Relaxed surfaces of TiNb3S8 (P2/m)

Miller indices refer to the conventional cell with roughly a = 11.6 Å, b = 3.3 Å, c = 5.8 Å, beta = 89.7°. A slab's termination, or an adsorbate's site, needn't be the most stable one. Unless it was free, the lattice is the bulk crystal's, which may come from another functional.

A (001) slab (6 Nb, 16 S and 2 Ti atoms), relaxed in r2SCAN+rVV10:
24
Lattice="3.3793 0 0 0 11.7163 0 0 0 23.8257" pbc="T T F"
S 1.69 4.871 7.396
S 0 7.777 7.375
S 0 1.938 7.531
S 1.69 10.744 7.541
Nb 0 5.831 8.95
Nb 1.69 8.644 8.936
Nb 1.69 3.036 8.984
Ti 0 11.699 8.977
S 1.69 0.945 10.404
S 0 9.726 10.4
S 0 3.904 10.536
S 1.69 6.794 10.496
S 1.69 4.852 13.33
S 0 7.742 13.289
S 0 1.92 13.425
S 1.69 10.701 13.422
Nb 1.69 8.61 14.842
Ti 0 11.663 14.848
Nb 1.69 3.002 14.89
Nb 0 5.814 14.876
S 1.69 0.902 16.285
S 0 9.707 16.295
S 1.69 6.775 16.43
S 0 3.869 16.451
